Relaxed structures from a DFT study of a Si vacancy near the interface of Si3N4 on Si(001)

They can include metastable forms and reference structures, such as a clean host or a free molecule. Learned potentials proposed many of the starting structures, and made any amorphous part.

A periodic cell (H18N72Si162, charge -2), relaxed in r2SCAN:
252
Lattice="11.5491 0 0 0 11.5491 0 0.5542 0.4135 28.1478" pbc="T T T"
N 6.758 3.547 0.018
Si 6.585 8.934 0.085
N 6.627 10.619 0.123
N 11.406 4.89 0.167
N 4.249 0.144 0.53
N 3.896 3.597 0.626
H 0.387 5.587 0.684
Si 9.756 0.452 0.767
Si 9.897 4.515 1.018
Si 9.728 8.435 0.984
Si 2.607 0.167 1.172
Si 5.55 3.718 1.269
Si 2.435 2.505 1.422
Si 2.816 7.968 1.41
Si 5.712 11.423 1.404
Si 5.202 7.881 1.583
Si 9.979 2.381 2.208
Si 2.17 5.913 2.397
Si 9.786 6.4 2.377
Si 5.829 5.821 2.494
Si 9.656 10.227 2.452
Si 6.038 1.911 2.629
Si 2.219 9.913 2.629
Si 5.763 9.72 2.947
Si 0.491 2.407 3.376
Si 3.965 2.131 3.718
Si 8.085 2.201 3.714
Si 7.854 6.1 3.733
Si 0.229 6.254 3.71
Si 0.132 10.042 3.755
Si 3.954 5.95 3.925
Si 7.868 9.916 3.953
Si 3.892 9.89 4.248
Si 0.282 0.493 4.996
Si 0.244 4.204 4.961
Si 7.951 4.138 5.083
Si 0.16 8.091 5.148
Si 7.941 0.349 5.215
Si 4.06 3.998 5.19
Si 7.867 7.945 5.221
Si 3.996 0.387 5.325
Si 3.989 7.846 5.346
Si 9.894 4.141 6.423
Si 9.917 0.328 6.494
Si 2.088 4.114 6.478
Si 6.015 4.113 6.494
Si 9.817 7.975 6.547
Si 2.045 0.325 6.591
Si 5.994 0.332 6.589
Si 2.031 7.957 6.598
Si 5.963 7.955 6.607
Si 2.055 2.249 7.928
Si 5.994 2.248 7.939
Si 9.845 2.255 7.864
Si 2.072 6.006 7.903
Si 5.984 6.008 7.915
Si 9.849 6.023 7.879
Si 2.084 9.895 7.921
Si 5.98 9.902 7.923
Si 9.839 9.912 7.893
Si 4.022 6.025 9.245
Si 4.019 2.23 9.253
Si 7.933 2.236 9.271
Si 11.71 2.228 9.31
Si 0.187 5.999 9.297
Si 7.913 6.017 9.261
Si 0.187 9.838 9.311
Si 4.031 9.867 9.265
Si 7.904 9.874 9.285
Si 4.027 0.265 10.571
Si 7.905 0.28 10.587
Si 11.726 0.254 10.604
Si 4.01 4.137 10.649
Si 7.898 4.14 10.683
Si 11.731 4.129 10.714
Si 4.025 7.92 10.653
Si 7.891 7.91 10.669
Si 11.743 7.891 10.7
Si 2.113 0.262 11.94
Si 5.958 0.287 11.906
Si 9.81 0.187 11.955
Si 5.927 4.137 12.015
Si 2.124 4.13 12.075
Si 9.811 4.123 12.069
Si 9.806 7.845 12.065
Si 2.13 7.886 12.087
Si 5.936 7.89 12.052
Si 9.814 2.115 13.265
Si 2.15 2.153 13.345
Si 5.888 2.181 13.305
Si 9.802 9.805 13.335
Si 2.082 9.901 13.311
Si 5.983 9.919 13.255
Si 5.893 5.965 13.528
Si 2.147 5.978 13.579
Si 9.808 5.97 13.567
Si 7.858 2.059 14.528
Si 11.734 2.056 14.597
Si 4.053 10.042 14.564
Si 7.865 9.767 14.663
Si 11.715 9.805 14.701
Si 4.028 2.22 14.789
Si 7.815 5.876 14.904
Si 11.768 5.952 14.971
Si 4.034 5.956 15.094
Si 7.851 11.744 15.915
Si 4.122 8.238 15.975
Si 11.647 11.744 16.018
Si 4.011 0.296 16.122
Si 7.864 3.771 16.088
Si 11.717 3.816 16.109
Si 7.767 7.889 16.141
Si 11.845 7.997 16.237
Si 3.994 3.821 16.576
H 9.61 9.791 17.153
Si 9.683 0.681 17.289
Si 9.794 3.165 17.293
Si 9.743 8.3 17.303
Si 2.364 8.668 17.412
Si 6.027 11.71 17.38
Si 1.992 11.781 17.411
Si 5.901 8.531 17.479
Si 6.165 3.231 17.658
Si 1.804 3.306 17.75
N 6.076 10.141 18.178
N 2.112 10.236 18.272
N 1.626 1.63 18.497
N 6.272 1.552 18.455
N 2.776 7.42 18.569
N 5.644 7.384 18.768
N 9.802 3.983 18.895
H 6.397 6.709 18.874
H 11.592 7.167 18.904
H 6.81 10.109 18.897
N 6.642 4.326 18.977
N 1.334 4.503 18.972
N 11.134 9.857 19.442
Si 9.927 11.122 19.404
N 4.016 5.077 19.467
Si 4.179 6.811 19.45
Si 1.358 7.311 19.558
Si 9.825 8.675 19.619
Si 8.22 4.039 19.695
Si 11.327 4.223 19.791
Si 1.244 10.122 19.806
Si 0.781 1.342 20.068
N 8.753 10.037 20.126
N 10.668 0.837 20.231
Si 6.403 1.659 20.222
Si 5.363 4.279 20.23
Si 2.471 4.866 20.3
H 10.045 1.614 20.427
N 7.815 2.585 20.623
N 1.635 8.708 20.574
N 5.093 2.674 20.714
N 0.496 2.895 20.682
N 1.735 6.306 20.834
N 1.586 11.505 20.818
H 4.003 10.237 20.859
N 9.297 7.712 20.982
H 6.145 8.645 20.988
N 8.38 5.01 21.111
N 4.151 7.124 21.234
N 10.941 5.032 21.301
N 5.972 0.512 21.487
Si 2.573 7.686 21.561
Si 8.353 9.164 21.603
N 5.762 5.059 21.721
H 6.501 5.749 21.685
Si 9.58 6.109 21.715
N 6.624 9.173 21.715
N 3.072 4.337 21.852
N 3.983 10.341 21.876
Si 8.284 3.547 22.017
Si 11.237 3.449 22.076
Si 4.872 1.744 22.162
Si 2.648 11.416 22.247
Si 4.268 5.651 22.304
Si 5.697 10.517 22.288
N 3.156 1.524 22.367
N 9.77 2.734 22.389
H 11.591 8.649 22.52
H 11.008 11.508 22.777
Si 2.485 3.053 22.867
N 11.296 7.855 23.078
N 0.801 2.998 23.247
N 2.397 7.983 23.152
N 8.967 9.465 23.227
N 9.222 6.367 23.441
N 7.971 3.747 23.725
N 8.22 0.874 23.83
N 5.439 1.962 23.808
N 2.089 10.747 23.8
N 10.879 11.448 23.786
Si 9.089 2.353 23.912
Si 9.804 8.009 23.859
N 4.2 5.846 24.022
Si 1.097 7.336 23.987
N 6.053 10.745 23.993
N 1.339 5.701 24.205
Si 9.221 11.008 24.167
H 4.431 7.816 24.274
Si 2.668 9.164 24.346
Si 6.59 0.807 24.434
N 3.07 3.437 24.401
Si 8.339 5.266 24.528
H 0.591 5.218 24.706
N 4.31 8.733 24.695
Si 0.776 11.447 24.76
Si 11.961 2.672 24.874
Si 2.802 5.09 24.858
N 6.976 6.201 24.973
N 10.252 2.457 25.083
Si 4.449 2.685 25.085
Si 5.448 5.507 25.171
Si 5.58 9.672 25.29
N 1.402 8.367 25.353
N 1.28 1.384 25.486
N 10.089 8.318 25.569
N 8.789 10.748 25.825
N 5.2 3.985 25.883
N 11.937 3.967 25.988
N 9.094 4.827 26.038
N 11.854 10.641 26.139
N 6.601 0.946 26.164
N 3.91 1.575 26.266
Si 10.276 3.651 26.292
N 6.97 8.745 26.288
Si 11.655 8.966 26.292
Si 8.799 9.143 26.359
Si 6.718 6.983 26.546
N 4.786 10.488 26.516
N 2.794 5.145 26.593
N 5.177 6.32 26.748
Si 2.29 1.551 26.898
Si 5.072 0.544 26.98
H 4.107 9.952 27.042
Si 8.04 11.885 27.009
Si 4.379 4.823 27.249
Si 1.417 4.369 27.297
H 10.194 3.225 27.681
Si 8.557 5.04 27.726
N 7.809 6.558 27.747
N 9.11 1.279 27.813
Si 12.04 11 27.829
N 2.11 11.704 27.935
N 1.999 2.912 27.975
H 7.581 2.983 28.037
N 11.614 9.192 28.042
H 8.429 7.291 28.076
H 3.015 8.526 28.113
N 8.857 8.965 28.066

A periodic cell (H18N72Si162, charge +2), relaxed in r2SCAN:
252
Lattice="11.5491 0 0 0 11.5491 0 0.5542 0.4135 28.1478" pbc="T T T"
N 6.861 3.546 0.06
N 6.667 10.633 0.107
N 0.011 4.842 0.271
H 0.256 5.825 0.332
N 4.287 0.148 0.484
N 3.962 3.675 0.547
Si 9.779 0.425 0.751
Si 9.738 8.462 0.942
Si 2.723 2.488 1.025
Si 9.977 4.521 1.018
Si 2.65 0.101 1.074
Si 5.628 3.774 1.25
Si 2.852 8.078 1.359
Si 5.746 11.417 1.371
Si 5.227 7.924 1.538
Si 9.979 2.361 2.188
Si 9.75 6.415 2.349
Si 9.639 10.224 2.448
Si 5.844 5.864 2.46
Si 5.968 1.928 2.598
Si 2.146 6.301 2.7
Si 2.189 9.972 2.662
Si 5.761 9.736 2.937
Si 7.844 6.102 3.737
Si 8.037 2.196 3.765
Si 0.086 6.209 3.774
Si 0.083 10.024 3.766
Si 3.93 2.151 3.854
Si 0.078 2.313 3.882
Si 4.037 5.928 3.973
Si 7.857 9.909 3.955
Si 3.893 9.906 4.238
Si 7.908 4.146 5.103
Si 7.895 0.327 5.238
Si 0.172 0.353 5.203
Si 0.159 4.252 5.155
Si 7.85 7.943 5.228
Si 0.145 8.102 5.194
Si 3.994 4.022 5.28
Si 3.932 0.36 5.388
Si 3.953 7.883 5.37
Si 5.993 4.1 6.543
Si 9.779 4.152 6.546
Si 5.96 0.328 6.623
Si 9.794 0.283 6.623
Si 2.047 4.123 6.589
Si 2.007 7.939 6.635
Si 5.95 7.939 6.618
Si 9.778 7.95 6.578
Si 2.007 0.295 6.693
Si 9.798 2.242 7.939
Si 5.942 6.009 7.947
Si 5.932 9.887 7.94
Si 2.021 2.236 7.999
Si 5.96 2.235 7.979
Si 2.042 6.019 7.977
Si 9.796 6.042 7.961
Si 2.056 9.864 7.988
Si 9.795 9.867 7.965
Si 3.995 2.222 9.299
Si 7.886 2.223 9.327
Si 3.998 6.023 9.293
Si 7.86 6.019 9.315
Si 4.008 9.844 9.31
Si 7.849 9.838 9.325
Si 11.674 2.219 9.366
Si 11.699 5.997 9.351
Si 11.702 9.813 9.363
Si 11.701 0.24 10.638
Si 4.004 0.251 10.599
Si 7.872 0.257 10.613
Si 3.987 4.132 10.686
Si 7.863 4.136 10.722
Si 4.004 7.91 10.701
Si 7.843 7.9 10.726
Si 11.707 4.124 10.756
Si 11.716 7.881 10.753
Si 5.931 0.271 11.934
Si 2.093 0.249 11.964
Si 9.784 11.716 11.975
Si 2.104 4.124 12.105
Si 5.9 4.131 12.05
Si 9.784 4.117 12.095
Si 9.776 7.834 12.099
Si 2.11 7.875 12.126
Si 5.903 7.878 12.104
Si 9.793 2.102 13.273
Si 5.871 2.171 13.322
Si 2.063 9.894 13.333
Si 5.964 9.912 13.283
Si 2.136 2.143 13.358
Si 9.783 9.797 13.357
Si 2.134 5.97 13.606
Si 5.871 5.954 13.564
Si 9.787 5.962 13.591
Si 7.843 2.047 14.537
Si 11.72 2.043 14.6
Si 4.035 10.04 14.582
Si 7.851 9.76 14.68
Si 11.699 9.796 14.717
Si 4.014 2.215 14.8
Si 7.801 5.87 14.922
Si 11.753 5.945 14.985
Si 4.019 5.947 15.122
Si 7.848 11.737 15.921
Si 4.12 8.232 15.978
Si 11.635 11.738 16.024
Si 4.007 0.295 16.128
Si 7.866 3.765 16.085
Si 11.715 3.808 16.102
Si 7.764 7.885 16.148
Si 11.838 7.99 16.245
Si 3.994 3.818 16.583
H 9.607 9.793 17.141
Si 9.679 0.682 17.294
Si 9.797 3.159 17.286
Si 9.739 8.303 17.304
Si 2.363 8.669 17.408
Si 6.026 11.705 17.384
Si 1.99 11.78 17.408
Si 5.902 8.533 17.477
Si 6.173 3.226 17.648
Si 1.809 3.303 17.738
N 6.072 10.14 18.181
N 2.112 10.236 18.263
N 6.285 1.553 18.443
N 1.627 1.632 18.484
N 2.776 7.419 18.559
H 6.4 6.69 18.838
N 5.654 7.375 18.75
N 9.812 3.985 18.881
N 1.344 4.51 18.949
H 11.587 7.163 18.904
H 6.802 10.105 18.905
N 6.655 4.326 18.959
Si 4.186 6.809 19.422
N 11.137 9.867 19.439
Si 9.931 11.132 19.408
N 4.026 5.076 19.45
Si 1.358 7.308 19.549
Si 9.832 8.685 19.611
Si 8.232 4.045 19.678
Si 11.34 4.23 19.765
Si 1.248 10.124 19.797
Si 0.787 1.349 20.055
N 8.757 10.045 20.125
N 10.675 0.847 20.234
Si 6.425 1.664 20.203
Si 5.378 4.28 20.205
Si 2.48 4.866 20.278
H 10.052 1.63 20.407
N 7.832 2.591 20.615
N 1.635 8.708 20.568
N 5.108 2.676 20.692
N 0.518 2.906 20.667
N 1.751 6.305 20.824
H 4.007 10.203 20.848
N 1.595 11.511 20.806
N 9.312 7.722 20.98
H 6.143 8.612 21.008
N 8.392 5.018 21.097
N 4.171 7.132 21.207
N 10.959 5.045 21.277
N 5.995 0.518 21.474
Si 2.592 7.688 21.533
H 6.52 5.756 21.639
Si 8.356 9.165 21.586
N 5.786 5.06 21.698
Si 9.597 6.113 21.683
N 6.63 9.165 21.714
N 3.094 4.346 21.837
N 3.997 10.343 21.86
Si 11.257 3.469 22.05
Si 8.299 3.557 21.999
Si 4.889 1.75 22.13
Si 2.666 11.424 22.213
Si 4.292 5.664 22.255
Si 5.712 10.522 22.251
N 3.178 1.529 22.366
N 9.793 2.755 22.381
H 11.617 8.645 22.444
H 11.02 11.531 22.736
Si 2.507 3.063 22.84
N 11.326 7.893 23.059
N 2.431 7.984 23.13
N 0.823 3.024 23.23
N 8.971 9.472 23.223
N 9.266 6.372 23.421
N 7.996 3.758 23.723
N 10.896 11.462 23.747
N 8.25 0.885 23.811
N 5.473 1.984 23.781
Si 9.828 8.021 23.817
N 2.112 10.752 23.78
Si 9.116 2.367 23.891
Si 1.12 7.353 23.949
N 4.231 5.867 23.983
N 6.075 10.762 23.968
Si 9.243 11.017 24.129
N 1.358 5.716 24.172
H 4.456 7.838 24.235
Si 2.694 9.172 24.306
Si 6.621 0.823 24.387
N 3.091 3.452 24.39
Si 8.39 5.277 24.493
H 0.596 5.222 24.625
N 4.332 8.742 24.685
Si 0.788 11.439 24.704
Si 11.981 2.682 24.839
Si 2.83 5.117 24.796
Si 4.491 2.712 25.034
N 7.031 6.221 24.953
N 10.276 2.46 25.079
Si 5.495 5.537 25.097
Si 5.605 9.685 25.24
N 1.436 8.368 25.336
N 1.294 1.381 25.442
N 10.119 8.316 25.547
N 5.243 4.018 25.845
N 8.841 10.772 25.814
N 11.968 3.967 25.985
N 9.14 4.849 26.031
N 6.647 0.958 26.136
N 11.869 10.647 26.103
N 3.963 1.581 26.226
Si 11.677 8.966 26.238
Si 10.306 3.655 26.273
N 7.013 8.763 26.281
Si 8.848 9.162 26.322
Si 6.772 6.993 26.508
N 4.851 10.477 26.516
N 2.826 5.198 26.552
N 5.217 6.369 26.703
Si 2.334 1.521 26.788
Si 5.129 0.545 26.916
H 4.071 9.989 26.932
Si 8.082 11.902 26.975
Si 4.427 4.898 27.145
Si 1.475 4.395 27.241
H 10.216 3.243 27.672
Si 8.621 5.065 27.698
N 9.124 1.298 27.836
N 7.826 6.561 27.754
Si 12.051 10.99 27.777
N 2.096 2.919 27.881
N 2.135 11.705 27.88
N 8.877 8.973 28.04
N 11.637 9.194 28.014
H 7.694 2.98 28.092
H 8.451 7.306 28.053
H 2.906 8.485 28.107
Si 7.154 9.362 28.144

A periodic cell (H18N72Si162, net moment 2 μB), relaxed in r2SCAN:
252
Lattice="11.5491 0 0 0 11.5491 0 0.5542 0.4135 28.1478" pbc="T T T"
N 6.688 3.569 0.016
Si 6.597 8.936 0.035
N 6.651 10.621 0.11
N 11.444 4.856 0.209
H 0.21 5.804 0.382
N 4.28 0.16 0.509
N 3.812 3.657 0.64
Si 9.769 0.446 0.752
Si 9.899 4.497 1.016
Si 9.734 8.446 0.961
Si 2.652 0.17 1.125
Si 2.405 2.54 1.211
Si 5.503 3.75 1.28
Si 2.862 8.081 1.361
Si 5.738 11.411 1.381
Si 5.23 7.908 1.564
Si 10.013 2.371 2.197
Si 9.755 6.399 2.35
Si 9.662 10.229 2.442
Si 5.83 5.842 2.479
Si 6.05 1.912 2.589
Si 2.16 6.2 2.567
Si 2.225 9.974 2.643
Si 5.785 9.73 2.946
Si 0.499 2.448 3.444
Si 8.1 2.202 3.722
Si 7.848 6.099 3.734
Si 0.135 6.252 3.744
Si 0.129 10.056 3.75
Si 4.174 2.033 3.987
Si 4.01 5.934 3.961
Si 7.886 9.912 3.954
Si 3.915 9.865 4.245
Si 0.307 0.492 5.016
Si 0.229 4.222 5.012
Si 7.946 4.138 5.085
Si 7.957 0.341 5.218
Si 7.871 7.943 5.224
Si 0.165 8.115 5.162
Si 4.039 4.008 5.258
Si 3.991 7.843 5.371
Si 4.03 0.266 5.471
Si 9.929 0.337 6.504
Si 2.066 4.118 6.528
Si 6.03 4.103 6.524
Si 9.871 4.146 6.454
Si 2.035 0.307 6.645
Si 2.029 7.948 6.614
Si 5.976 7.944 6.62
Si 9.816 7.973 6.557
Si 6.057 0.3 6.656
Si 9.847 2.255 7.883
Si 2.071 6.012 7.936
Si 5.986 6.005 7.937
Si 9.847 6.03 7.9
Si 9.852 9.913 7.901
Si 2.055 2.242 7.962
Si 6.001 2.239 7.968
Si 2.081 9.874 7.956
Si 6 9.87 7.965
Si 4.024 2.227 9.275
Si 7.941 2.232 9.293
Si 11.708 2.224 9.334
Si 4.026 6.023 9.266
Si 7.916 6.014 9.281
Si 11.731 5.997 9.32
Si 0.185 9.825 9.336
Si 4.038 9.857 9.287
Si 7.926 9.858 9.309
Si 11.728 0.247 10.618
Si 4.03 0.258 10.585
Si 7.911 0.272 10.6
Si 4.014 4.135 10.667
Si 7.904 4.138 10.7
Si 11.734 4.125 10.733
Si 4.03 7.915 10.675
Si 7.901 7.901 10.694
Si 11.742 7.883 10.724
Si 5.962 0.282 11.915
Si 9.814 0.179 11.967
Si 2.116 0.257 11.951
Si 5.931 4.135 12.028
Si 2.128 4.127 12.088
Si 9.815 4.12 12.085
Si 9.81 7.834 12.088
Si 2.133 7.88 12.103
Si 5.941 7.887 12.068
Si 9.819 2.108 13.272
Si 5.893 2.177 13.311
Si 9.805 9.8 13.346
Si 2.084 9.897 13.32
Si 5.987 9.916 13.264
Si 2.154 2.148 13.352
Si 5.897 5.962 13.539
Si 2.152 5.974 13.591
Si 9.812 5.963 13.583
Si 7.862 2.053 14.531
Si 11.738 2.051 14.6
Si 4.056 10.041 14.569
Si 7.869 9.764 14.67
Si 11.718 9.801 14.708
Si 4.033 2.217 14.791
Si 7.818 5.872 14.912
Si 11.773 5.948 14.98
Si 4.038 5.954 15.103
Si 7.855 11.741 15.917
Si 4.128 8.236 15.976
Si 11.65 11.741 16.021
Si 4.015 0.294 16.123
Si 7.869 3.767 16.086
Si 11.722 3.812 16.108
Si 7.771 7.886 16.144
Si 11.849 7.994 16.242
Si 3.999 3.82 16.576
H 9.614 9.79 17.15
Si 9.687 0.68 17.289
Si 9.798 3.162 17.288
Si 9.746 8.299 17.303
Si 2.368 8.669 17.409
Si 6.031 11.707 17.38
Si 1.996 11.781 17.409
Si 5.907 8.532 17.479
Si 6.17 3.228 17.652
Si 1.809 3.305 17.744
N 6.08 10.14 18.179
N 2.115 10.237 18.268
N 6.277 1.552 18.45
N 1.629 1.631 18.491
N 2.781 7.42 18.564
N 5.652 7.381 18.763
N 9.805 3.986 18.888
H 6.402 6.7 18.859
H 11.592 7.163 18.901
H 6.816 10.108 18.897
N 6.646 4.326 18.968
N 1.34 4.507 18.962
Si 4.186 6.811 19.437
N 11.134 9.858 19.443
Si 9.928 11.123 19.403
N 4.021 5.077 19.462
Si 1.36 7.309 19.55
Si 9.828 8.676 19.616
Si 8.224 4.043 19.685
Si 11.331 4.229 19.777
Si 1.245 10.122 19.799
Si 0.781 1.345 20.058
N 8.753 10.037 20.123
N 10.668 0.839 20.233
Si 6.409 1.661 20.212
Si 5.369 4.279 20.218
Si 2.475 4.867 20.29
H 10.044 1.62 20.405
N 7.817 2.588 20.618
N 1.636 8.708 20.568
N 5.096 2.675 20.705
N 0.497 2.899 20.669
N 1.742 6.306 20.829
N 1.587 11.507 20.811
H 3.999 10.214 20.855
N 9.297 7.714 20.984
H 6.138 8.634 20.993
N 8.379 5.014 21.105
N 4.161 7.126 21.225
N 10.944 5.038 21.29
N 5.978 0.518 21.486
Si 2.582 7.686 21.545
Si 8.348 9.163 21.592
N 5.77 5.056 21.715
H 6.503 5.754 21.666
Si 9.581 6.109 21.704
N 6.621 9.172 21.712
N 3.077 4.339 21.846
N 3.985 10.341 21.869
Si 8.279 3.553 22.007
Si 4.874 1.75 22.149
Si 11.236 3.455 22.056
Si 2.651 11.419 22.228
Si 4.276 5.654 22.284
Si 5.698 10.521 22.27
N 3.161 1.526 22.367
N 9.769 2.747 22.387
H 11.586 8.633 22.465
H 11.007 11.504 22.755
Si 2.485 3.054 22.851
N 11.298 7.866 23.062
N 2.408 7.986 23.138
N 0.799 3.001 23.229
N 8.958 9.464 23.224
N 9.227 6.364 23.441
N 7.965 3.748 23.723
N 8.221 0.875 23.815
N 5.443 1.977 23.802
Si 9.805 8.01 23.838
N 2.093 10.748 23.789
N 10.877 11.447 23.765
Si 9.086 2.356 23.899
N 4.205 5.851 24.01
Si 1.1 7.344 23.958
N 6.053 10.753 23.983
Si 9.22 11.009 24.143
N 1.34 5.707 24.166
H 4.436 7.826 24.26
Si 2.673 9.167 24.324
Si 6.594 0.817 24.412
N 3.062 3.442 24.396
Si 8.339 5.263 24.518
H 0.578 5.213 24.625
N 4.311 8.736 24.697
Si 0.772 11.438 24.729
Si 11.947 2.671 24.844
Si 2.798 5.101 24.82
N 6.978 6.201 24.981
N 10.242 2.443 25.083
Si 4.449 2.698 25.066
Si 5.445 5.517 25.158
N 1.41 8.362 25.339
Si 5.583 9.68 25.267
N 1.27 1.381 25.455
N 10.101 8.315 25.556
N 8.807 10.757 25.816
N 5.179 4.001 25.894
N 11.918 3.984 25.945
N 9.071 4.808 26.051
N 11.867 10.642 26.125
N 6.618 0.958 26.152
N 3.92 1.577 26.252
Si 10.267 3.642 26.282
N 6.983 8.75 26.291
Si 11.663 8.965 26.263
Si 8.82 9.149 26.337
Si 6.723 6.985 26.542
N 4.814 10.488 26.519
N 2.771 5.181 26.569
N 5.171 6.342 26.748
Si 2.292 1.53 26.831
Si 5.094 0.55 26.95
H 4.079 9.978 26.989
Si 8.06 11.893 26.989
Si 1.395 4.392 27.236
Si 4.352 4.866 27.22
H 10.238 3.233 27.681
Si 8.529 5.029 27.725
N 9.116 1.291 27.818
N 7.799 6.559 27.764
Si 12.048 10.993 27.809
N 1.964 2.91 27.89
N 2.123 11.717 27.923
H 7.449 3.004 27.964
N 8.87 8.964 28.047
N 11.63 9.184 28.027
H 8.445 7.287 28.055
H 2.988 8.529 28.083
